Relaxed structures from a DFT study of vanadium (V, which isn't a vacancy) on Co's site in CoSi (P213)

They can include metastable forms and reference structures, such as a clean host or a free molecule. Learned potentials proposed many of the starting structures, and made any amorphous part.

A periodic cell (Co63Si64V, net moment 2.3 μB), relaxed in PBEsol:
128
Lattice="0 8.7707 8.7707 8.7707 0 8.7707 8.7707 8.7707 0" pbc="T T T"
V 0.605 0.609 0.608
Co 5.024 5.028 0.639
Co 3.765 2.858 1.558
Co 8.14 7.229 1.578
Co 5.94 3.755 2.834
Co 10.327 8.14 2.791
Co 1.556 3.768 2.856
Si 5.067 5.893 2.883
Co 5.91 8.123 2.852
Si 9.48 10.307 2.93
Si 3.704 3.707 3.706
Co 7.215 5.953 3.738
Si 8.077 8.108 3.696
Co 2.855 1.559 3.767
Co 2.833 5.943 3.753
Co 7.199 10.339 3.769
Co 5.025 0.64 5.025
Co 0.637 5.027 5.027
Co 5.029 5.032 5.03
Co 9.408 5.034 5.019
Co 5.018 9.411 5.032
Co 9.411 9.412 5.035
Si 5.89 2.884 5.069
Si 5.886 7.268 5.08
Si 10.271 7.27 5.07
Si 10.281 11.653 5.082
Co 3.751 2.836 5.942
Co 8.12 2.854 5.912
Si 2.881 5.071 5.891
Si 7.265 5.082 5.887
Co 8.129 7.224 5.935
Co 12.514 7.219 5.935
Si 7.261 9.458 5.898
Si 11.653 9.459 5.899
Co 8.129 11.603 5.942
Co 3.736 7.218 5.951
Co 5.949 3.74 7.216
Co 10.336 3.77 7.201
Co 1.577 8.143 7.227
Co 5.933 8.132 7.222
Co 10.32 8.134 7.217
Co 14.693 8.13 7.207
Co 5.933 12.517 7.217
Co 10.325 12.511 7.217
Si 5.078 5.889 7.267
Si 9.454 5.899 7.262
Si 5.068 10.274 7.269
Si 9.455 10.278 7.269
Si 13.84 10.276 7.263
Si 9.458 14.651 7.261
Co 7.226 1.58 8.141
Si 8.105 3.698 8.079
Co 2.85 5.913 8.122
Co 7.221 5.936 8.131
Co 11.6 5.943 8.131
Si 3.695 8.08 8.106
Si 8.081 8.084 8.083
Si 12.462 8.082 8.082
Co 2.789 10.33 8.138
Co 7.215 10.323 8.132
Co 11.603 10.325 8.133
Si 8.08 12.466 8.081
Si 12.473 12.465 8.082
Co 7.205 14.696 8.128
Co 5.031 5.021 9.41
Co 9.408 5.036 9.413
Co 5.033 9.414 9.41
Co 9.408 9.411 9.41
Co 13.778 9.41 9.409
Co 9.407 13.781 9.408
Si 10.304 2.931 9.481
Si 5.896 7.264 9.456
Si 10.275 7.271 9.457
Si 14.648 7.262 9.46
Si 10.277 11.646 9.457
Si 5.898 11.656 9.458
Si 14.65 11.651 9.455
Si 10.302 15.948 9.457
Co 8.137 2.792 10.328
Si 7.267 5.071 10.273
Si 11.65 5.084 10.282
Co 3.767 7.202 10.338
Co 8.13 7.218 10.321
Co 12.507 7.219 10.326
Si 2.928 9.483 10.306
Si 7.268 9.459 10.277
Si 11.643 9.458 10.278
Si 15.944 9.459 10.303
Co 8.131 11.606 10.323
Co 12.515 11.601 10.326
Si 7.261 13.844 10.274
Si 11.66 13.833 10.279
Co 5.94 8.132 11.602
Co 10.321 8.135 11.605
Si 9.455 10.28 11.645
Co 10.325 12.518 11.6
Co 14.72 12.513 11.598
Si 9.454 14.653 11.65
Si 13.851 14.655 11.649
Si 9.456 5.901 11.655
Si 5.081 10.284 11.652
Si 13.83 10.28 11.662
Co 7.216 5.937 12.515
Si 8.079 8.083 12.464
Si 12.462 8.084 12.475
Co 7.216 10.328 12.509
Co 11.598 10.328 12.517
Si 8.081 12.477 12.463
Si 12.468 12.471 12.47
Si 16.85 12.474 12.475
Co 11.596 14.723 12.511
Si 12.474 16.853 12.473
Si 10.273 7.265 13.842
Co 9.406 9.41 13.779
Si 10.277 11.663 13.832
Co 13.79 13.794 13.792
Si 14.656 16.033 13.836
Si 14.652 11.651 13.853
Si 7.259 9.461 14.649
Co 8.127 7.208 14.695
Si 11.648 9.457 14.651
Co 12.51 11.599 14.722
Si 16.03 13.838 14.657
Si 11.647 13.854 14.654
Si 9.456 10.304 15.946
Si 13.834 14.659 16.031
Si 16.813 16.816 16.814
Si 12.471 12.477 16.852

A periodic cell (Co63Si64V, net moment 2.4 μB), relaxed in PBEsol:
128
Lattice="0 8.7707 8.7707 8.7707 0 8.7707 8.7707 8.7707 0" pbc="T T T"
V 0.607 0.607 0.607
Co 5.026 5.027 0.639
Co 3.767 2.856 1.558
Co 8.142 7.23 1.577
Co 5.942 3.753 2.834
Co 10.327 8.14 2.788
Co 1.558 3.767 2.856
Si 5.069 5.891 2.883
Co 5.911 8.121 2.852
Si 9.481 10.307 2.931
Si 3.706 3.706 3.706
Co 7.217 5.951 3.737
Si 8.078 8.106 3.697
Co 2.856 1.558 3.767
Co 2.834 5.942 3.753
Co 7.201 10.338 3.768
Co 5.027 0.639 5.026
Co 0.639 5.026 5.027
Co 5.03 5.03 5.03
Co 9.409 5.032 5.019
Co 5.019 9.409 5.032
Co 9.413 9.41 5.035
Si 5.891 2.883 5.069
Si 5.887 7.266 5.08
Si 10.273 7.269 5.07
Si 10.282 11.652 5.083
Co 3.753 2.834 5.942
Co 8.121 2.852 5.911
Si 2.883 5.069 5.891
Si 7.266 5.08 5.887
Co 8.131 7.222 5.934
Co 12.515 7.217 5.935
Si 7.262 9.456 5.898
Si 11.655 9.457 5.899
Co 8.13 11.601 5.941
Co 3.737 7.217 5.951
Co 5.951 3.737 7.217
Co 10.338 3.768 7.201
Co 1.577 8.142 7.23
Co 5.934 8.131 7.222
Co 10.321 8.132 7.217
Co 14.694 8.128 7.207
Co 5.935 12.515 7.217
Co 10.326 12.509 7.218
Si 5.08 5.887 7.266
Si 9.456 5.898 7.262
Si 5.07 10.273 7.269
Si 9.457 10.277 7.27
Si 13.842 10.274 7.263
Si 9.459 14.649 7.26
Co 7.23 1.577 8.142
Si 8.106 3.697 8.078
Co 2.852 5.911 8.121
Co 7.222 5.934 8.131
Co 11.601 5.941 8.13
Si 3.697 8.078 8.106
Si 8.083 8.083 8.083
Si 12.464 8.081 8.082
Co 2.788 10.327 8.14
Co 7.217 10.321 8.132
Co 11.605 10.323 8.133
Si 8.082 12.464 8.081
Si 12.475 12.463 8.082
Co 7.207 14.694 8.128
Co 5.032 5.019 9.409
Co 9.41 5.035 9.413
Co 5.035 9.413 9.41
Co 9.41 9.41 9.41
Co 13.779 9.408 9.408
Co 9.408 13.779 9.408
Si 10.307 2.931 9.481
Si 5.898 7.262 9.456
Si 10.277 7.27 9.457
Si 14.649 7.26 9.459
Si 10.278 11.645 9.457
Si 14.651 11.65 9.455
Si 5.899 11.655 9.457
Si 10.303 15.944 9.457
Co 8.14 2.788 10.327
Si 7.269 5.07 10.273
Si 11.652 5.083 10.282
Co 3.768 7.201 10.338
Co 8.132 7.217 10.321
Co 12.509 7.218 10.326
Si 2.931 9.481 10.307
Si 7.27 9.457 10.277
Si 11.645 9.457 10.278
Si 15.944 9.457 10.303
Co 8.133 11.605 10.323
Co 12.517 11.6 10.327
Si 7.263 13.842 10.274
Si 11.662 13.832 10.279
Co 5.941 8.13 11.601
Co 10.323 8.133 11.605
Si 9.457 10.278 11.645
Co 10.327 12.517 11.6
Co 14.722 12.511 11.597
Si 9.455 14.651 11.65
Si 13.853 14.654 11.649
Si 9.457 5.899 11.655
Si 5.083 10.282 11.652
Si 13.832 10.279 11.662
Co 7.217 5.935 12.515
Si 8.081 8.082 12.464
Si 12.463 8.082 12.475
Co 7.218 10.326 12.509
Co 11.6 10.327 12.517
Si 8.082 12.475 12.463
Si 12.47 12.47 12.47
Si 16.852 12.473 12.475
Co 11.597 14.722 12.511
Si 12.475 16.852 12.473
Si 10.274 7.263 13.842
Co 9.408 9.408 13.779
Si 10.279 11.662 13.832
Co 13.792 13.792 13.792
Si 14.657 16.031 13.836
Si 14.654 11.649 13.853
Si 7.26 9.459 14.649
Co 8.128 7.207 14.694
Si 11.65 9.455 14.651
Co 12.511 11.597 14.722
Si 16.031 13.836 14.657
Si 11.649 13.853 14.654
Si 9.457 10.303 15.944
Si 13.836 14.657 16.031
Si 16.814 16.814 16.814
Si 12.473 12.475 16.852

A periodic cell (Co63Si64V, net moment 4.8 μB), relaxed in r2SCAN:
128
Lattice="0 8.764 8.764 8.764 0 8.764 8.764 8.764 0" pbc="T T T"
V 0.627 0.627 0.627
Co 5.021 5.026 0.639
Co 3.768 2.856 1.555
Co 8.133 7.231 1.556
Co 5.936 3.749 2.833
Co 5.905 8.113 2.849
Co 10.321 8.151 2.787
Co 1.555 3.768 2.856
Si 5.064 5.888 2.88
Si 9.458 10.312 2.961
Si 3.704 3.704 3.704
Co 2.833 5.936 3.749
Co 7.215 5.945 3.731
Si 8.072 8.098 3.693
Co 2.856 1.555 3.768
Co 7.192 10.328 3.766
Co 5.026 0.639 5.021
Co 0.639 5.021 5.026
Co 5.027 5.027 5.027
Co 9.401 5.028 5.016
Co 5.016 9.401 5.028
Co 9.405 9.396 5.034
Si 5.888 2.88 5.064
Si 5.884 7.257 5.075
Si 10.267 7.258 5.07
Si 10.279 11.644 5.081
Co 3.749 2.833 5.936
Co 8.113 2.849 5.905
Si 2.88 5.064 5.888
Si 7.257 5.075 5.884
Co 3.731 7.215 5.945
Co 8.122 7.217 5.931
Co 12.506 7.212 5.93
Si 7.254 9.447 5.897
Si 11.646 9.447 5.897
Co 8.125 11.591 5.937
Co 5.945 3.731 7.215
Co 10.328 3.766 7.192
Co 1.556 8.133 7.231
Co 5.931 8.122 7.217
Co 10.314 8.125 7.213
Co 14.681 8.125 7.199
Co 5.93 12.506 7.212
Co 10.317 12.499 7.217
Si 5.075 5.884 7.257
Si 9.447 5.897 7.254
Si 5.07 10.267 7.258
Si 9.449 10.269 7.263
Si 13.827 10.269 7.252
Si 9.446 14.632 7.253
Co 7.231 1.556 8.133
Si 8.098 3.693 8.072
Co 2.849 5.905 8.113
Co 7.217 5.931 8.122
Co 11.591 5.937 8.125
Si 3.693 8.072 8.098
Si 8.078 8.078 8.078
Si 12.453 8.077 8.076
Co 7.213 10.314 8.125
Co 11.596 10.314 8.126
Si 8.076 12.453 8.077
Si 12.467 12.453 8.079
Co 7.199 14.681 8.125
Co 2.787 10.321 8.151
Co 5.028 5.016 9.401
Co 9.396 5.034 9.405
Si 5.897 7.254 9.447
Si 10.269 7.263 9.449
Si 14.632 7.253 9.446
Co 5.034 9.405 9.396
Co 9.403 9.403 9.403
Co 13.773 9.404 9.396
Si 5.897 11.646 9.447
Si 10.271 11.633 9.449
Si 14.643 11.64 9.445
Co 9.396 13.773 9.404
Si 10.296 15.922 9.448
Si 10.312 2.961 9.458
Co 8.151 2.787 10.321
Si 7.258 5.07 10.267
Si 11.644 5.081 10.279
Co 3.766 7.192 10.328
Co 8.125 7.213 10.314
Co 12.499 7.217 10.317
Si 7.263 9.449 10.269
Si 11.633 9.449 10.271
Si 15.922 9.448 10.296
Si 2.961 9.458 10.312
Co 8.126 11.596 10.314
Co 12.506 11.591 10.317
Si 7.252 13.827 10.269
Si 11.651 13.818 10.272
Si 9.447 5.897 11.646
Co 5.937 8.125 11.591
Co 10.314 8.126 11.596
Si 5.081 10.279 11.644
Si 9.449 10.271 11.633
Co 10.317 12.506 11.591
Co 14.711 12.499 11.586
Si 9.445 14.643 11.64
Si 13.841 14.643 11.64
Si 13.818 10.272 11.651
Co 7.212 5.93 12.506
Si 8.077 8.076 12.453
Si 12.453 8.079 12.467
Co 7.217 10.317 12.499
Co 11.591 10.317 12.506
Si 8.079 12.467 12.453
Si 12.46 12.46 12.46
Si 16.84 12.466 12.472
Co 11.586 14.711 12.499
Si 12.472 16.84 12.466
Si 10.269 7.252 13.827
Co 9.404 9.396 13.773
Si 14.643 11.64 13.841
Si 10.272 11.651 13.818
Co 13.781 13.781 13.781
Si 14.647 16.017 13.822
Si 7.253 9.446 14.632
Si 11.64 9.445 14.643
Si 11.64 13.841 14.643
Si 16.017 13.822 14.647
Co 8.125 7.199 14.681
Co 12.499 11.586 14.711
Si 9.448 10.296 15.922
Si 13.822 14.647 16.017
Si 12.466 12.472 16.84
Si 16.797 16.797 16.797

A periodic cell (Co63Si64V, net moment 3.2 μB), relaxed in RPBE:
128
Lattice="0 8.9164 8.9164 8.9164 0 8.9164 8.9164 8.9164 0" pbc="T T T"
V 0.62 0.62 0.62
Co 5.105 5.108 0.646
Co 3.833 2.901 1.586
Co 8.281 7.353 1.601
Co 10.503 8.286 2.828
Co 1.586 3.833 2.901
Co 6.044 3.819 2.879
Si 5.153 5.989 2.931
Co 6.011 8.259 2.897
Si 9.635 10.48 2.991
Co 2.901 1.586 3.833
Si 3.767 3.767 3.767
Co 2.879 6.044 3.819
Co 7.335 6.054 3.801
Si 8.211 8.241 3.758
Co 7.316 10.511 3.835
Co 5.108 0.646 5.105
Co 0.646 5.105 5.108
Co 5.111 5.111 5.111
Co 9.562 5.113 5.099
Co 5.099 9.562 5.113
Co 9.566 9.56 5.116
Si 5.989 2.931 5.153
Si 5.984 7.386 5.165
Si 10.443 7.388 5.156
Si 10.454 11.846 5.168
Co 3.819 2.879 6.044
Co 8.259 2.897 6.011
Si 2.931 5.153 5.989
Si 7.386 5.165 5.984
Co 8.268 7.339 6.037
Co 12.727 7.334 6.037
Si 7.383 9.613 5.997
Si 11.85 9.614 5.997
Co 8.27 11.79 6.044
Co 3.801 7.335 6.054
Co 6.054 3.801 7.335
Co 10.511 3.835 7.316
Co 6.037 8.268 7.339
Co 10.496 8.27 7.333
Co 14.941 8.268 7.322
Co 6.037 12.727 7.334
Co 10.501 12.72 7.335
Si 5.165 5.984 7.386
Si 9.613 5.997 7.383
Co 1.601 8.281 7.353
Si 5.156 10.443 7.388
Si 9.615 10.447 7.391
Si 14.072 10.446 7.382
Si 9.615 14.89 7.382
Si 8.241 3.758 8.211
Si 3.758 8.211 8.241
Si 8.217 8.217 8.217
Si 12.67 8.215 8.215
Si 8.215 12.67 8.215
Si 12.682 12.669 8.217
Co 7.353 1.601 8.281
Co 2.897 6.011 8.259
Co 7.339 6.037 8.268
Co 11.79 6.044 8.27
Co 2.828 10.503 8.286
Co 7.333 10.496 8.27
Co 11.795 10.498 8.272
Co 7.322 14.941 8.268
Si 10.48 2.991 9.635
Co 5.113 5.099 9.562
Co 9.56 5.116 9.566
Si 5.997 7.383 9.613
Si 10.447 7.391 9.615
Si 14.89 7.382 9.615
Co 5.116 9.566 9.56
Co 9.563 9.563 9.563
Co 14.008 9.563 9.559
Si 5.997 11.85 9.614
Si 10.448 11.839 9.615
Si 14.896 11.844 9.612
Co 9.559 14.008 9.563
Si 10.474 16.205 9.614
Si 7.388 5.156 10.443
Si 7.391 9.615 10.447
Si 11.839 9.615 10.448
Si 7.382 14.072 10.446
Si 11.856 14.062 10.45
Co 8.286 2.828 10.503
Si 11.846 5.168 10.454
Co 3.835 7.316 10.511
Co 8.27 7.333 10.496
Co 12.72 7.335 10.501
Si 2.991 9.635 10.48
Si 16.205 9.614 10.474
Co 8.272 11.795 10.498
Co 12.729 11.789 10.501
Si 9.614 5.997 11.85
Co 6.044 8.27 11.79
Co 10.498 8.272 11.795
Si 9.615 10.448 11.839
Si 5.168 10.454 11.846
Co 10.501 12.729 11.789
Co 14.971 12.722 11.785
Si 9.612 14.896 11.844
Si 14.083 14.896 11.843
Si 14.062 10.45 11.856
Co 7.334 6.037 12.727
Si 8.215 8.215 12.67
Si 12.669 8.217 12.682
Co 7.335 10.501 12.72
Co 11.789 10.501 12.729
Si 8.217 12.682 12.669
Si 12.676 12.676 12.676
Si 17.132 12.679 12.683
Co 11.785 14.971 12.722
Si 12.683 17.132 12.679
Co 9.563 9.559 14.008
Co 14.017 14.017 14.017
Si 10.446 7.382 14.072
Si 14.896 11.843 14.083
Si 10.45 11.856 14.062
Si 14.9 16.297 14.065
Co 8.268 7.322 14.941
Si 7.382 9.615 14.89
Si 11.844 9.612 14.896
Si 11.843 14.083 14.896
Si 16.297 14.065 14.9
Co 12.722 11.785 14.971
Si 9.614 10.474 16.205
Si 14.065 14.9 16.297
Si 12.679 12.683 17.132
Si 17.09 17.09 17.09
